Relaxed structures: Sc6RuSe2

Hydrostatic pressure was applied to Sc6RuSe2. The atoms and the lattice relaxed at each pressure.

Sc6RuSe2 (P-62m), at 3 GPa, relaxed in r2SCAN (VASP):
{"group": "P-62m", "cell": {"a": 7.372, "c": 3.717}, "sites": [["Ru", "1a", 0, 0, 0], ["Sc", "3f", 0, 0.6003, 0], ["Sc", "3g", 0, 0.2489, 0.5], ["Se", "2d", "1/3", "2/3", 0.5]]}

Sc6RuSe2 (P-62m), at 3 GPa, relaxed in PBEsol (Quantum ESPRESSO):
{"group": "P-62m", "cell": {"a": 7.298, "c": 3.639}, "sites": [["Ru", "1a", 0, 0, 0], ["Sc", "3f", 0, 0.5981, 0], ["Sc", "3g", 0, 0.2503, 0.5], ["Se", "2d", "1/3", "2/3", 0.5]]}

Sc6RuSe2 (P-62m), at 6 GPa, relaxed in r2SCAN (VASP):
{"group": "P-62m", "cell": {"a": 7.306, "c": 3.672}, "sites": [["Ru", "1a", 0, 0, 0], ["Sc", "3f", 0, 0.5991, 0], ["Sc", "3g", 0, 0.2502, 0.5], ["Se", "2d", "1/3", "2/3", 0.5]]}

Sc6RuSe2 (P-62m), at 6 GPa, relaxed in PBEsol (Quantum ESPRESSO):
{"group": "P-62m", "cell": {"a": 7.237, "c": 3.593}, "sites": [["Ru", "1a", 0, 0, 0], ["Sc", "3f", 0, 0.597, 0], ["Sc", "3g", 0, 0.2517, 0.5], ["Se", "2d", "1/3", "2/3", 0.5]]}

Sc6RuSe2 (P-62m), at 12 GPa, relaxed in r2SCAN (VASP):
{"group": "P-62m", "cell": {"a": 7.198, "c": 3.595}, "sites": [["Ru", "1a", 0, 0, 0], ["Sc", "3f", 0, 0.5974, 0], ["Sc", "3g", 0, 0.2523, 0.5], ["Se", "2d", "1/3", "2/3", 0.5]]}

Sc6RuSe2 (P-62m), at 12 GPa, relaxed in PBEsol (Quantum ESPRESSO):
{"group": "P-62m", "cell": {"a": 7.139, "c": 3.509}, "sites": [["Ru", "1a", 0, 0, 0], ["Sc", "3f", 0, 0.5956, 0], ["Sc", "3g", 0, 0.2541, 0.5], ["Se", "2d", "1/3", "2/3", 0.5]]}
